Relaxed structures from a DFT study of gaseous Fe(CO)2(NO); name: dicarbonyl(nitrosyl)iron

They can include metastable forms and fragments. An ion may have rearranged or come apart. Learned potentials proposed many of the starting structures.

The neutral form of Fe(CO)2(NO) (2 C, 1 Fe, 1 N and 3 O atoms, doublet), relaxed in ωB97X-D3(BJ):
7
pbc="F F F"
Fe -0.037 0.081 0.031
C 1.534 -0.689 0.765
O 2.477 -1.096 1.246
C -0.803 -0.945 -1.37
O -1.311 -1.509 -2.213
N -0.703 1.571 0.582
O -1.157 2.588 0.958

The cation of Fe(CO)2(NO) (2 C, 1 Fe, 1 N and 3 O atoms, charge +1, triplet), relaxed in ωB97X-D3(BJ):
7
pbc="F F F"
Fe 0.158 -0.151 -0.174
C 1.92 -0.485 0.79
O 2.858 -0.628 1.379
C -0.985 -0.423 -1.836
O -1.67 -0.53 -2.711
N -0.82 0.799 0.92
O -1.461 1.417 1.633

The anion of Fe(CO)2(NO) (2 C, 1 Fe, 1 N and 3 O atoms, charge -1, singlet), relaxed in ωB97X-D3(BJ):
7
pbc="F F F"
Fe -0.079 -0.165 0.165
C -0.899 1.196 -0.685
O -1.381 2.087 -1.261
C 1.541 0.073 -0.588
O 2.565 0.27 -1.107
N -0.669 -1.331 1.336
O -1.078 -2.13 2.14
